Crystal record: Y5TiN6 (C2/m)

The starting structure is a guess, made by putting other elements into a known structure and scaling its cell.

Our DFT code relaxed the cell in r2SCAN, with our DFT code's soft PAW datasets, plane waves to 500 eV, Gaussian smearing of 0.1 eV. That geometry also served for the hybrid HSE06 (our DFT code) and the hybrid HISS+SOC (our DFT code). A copy was also relaxed with PBEsol (our DFT code).

Computing times, on virtual CPUs of a shared AMD EPYC server
Method | k-points | One run
r2SCAN (our DFT code) | 7×7×6 | 1.9 min on 1 CPU
r2SCAN (VASP) | 7×7×6 | not given
PBEsol (our DFT code) | 7×7×6 | 69 s on 1 CPU
r2SCAN (our DFT code, second run) | 7×7×6 | 1.7 min on 2 CPUs
HSE06 (our DFT code) | 7×7×6 | 2 min on 8 CPUs
HISS+SOC (our DFT code) | 7×7×6 | 6.3 min on 16 CPUs
One run is the wall time to compute the 12-atom cell from scratch, at fixed geometry with those k-points, plus any analysis of its bands, orbitals and charges, which differs between methods.

HSE06 tends to make a metal's bands too wide and its moments too large, so a GGA is often nearer to measurement. HISS+SOC tends to make a metal's bands too wide and its moments too large, so a GGA is often nearer to measurement. HISS is a doubly range-separated hybrid on PBE, with exact exchange only at middle range. The density of states is a broadened average over interpolated bands, and can be 20% or more from the value at the Fermi level itself.

{"space_group": "C2/m (No. 12)", "abc_angstrom": [5.857, 10.137, 5.848], "angles": [90, 109.53, 90], "sites": [["N", "4i", 0.7346, 0, 0.2609], ["N", "8j", 0.2642, 0.1566, 0.2625], ["Ti", "2d", 0, 0.5, 0.5], ["Y", "2a", 0, 0, 0], ["Y", "4g", 0, 0.3354, 0], ["Y", "4h", 0, 0.1668, 0.5]]}

At 0 K, PBEsol finds no imaginary vibration at the zone centre, though the machine-learned potential PET-MAD-S 1.6 finds it unstable, with imaginary vibration at the zone centre (down to 96i cm⁻¹).

Property | Method and value
Formation energy (eV/atom) | r2SCAN gives −1.889, PBEsol gives −1.791
Volume per atom (Å³) | r2SCAN gives 13.64, PBEsol gives 13.31
Bulk modulus (GPa) | PBEsol gives 185
Density of states within 0.4 eV of E_F (states/eV per atom) | r2SCAN gives 0.17, HSE06 gives 0.13, PBEsol gives 0.15, HISS+SOC gives 0.13
Shear modulus (GPa) | PBEsol gives 136
Debye temperature from elasticity (K) | PBEsol gives 662
Highest phonon at Γ (cm⁻¹) | PBEsol gives 584

It has no band gap in r2SCAN, and the states at the Fermi level are mainly Y d and Ti d. It has none in HSE06 or HISS+SOC either.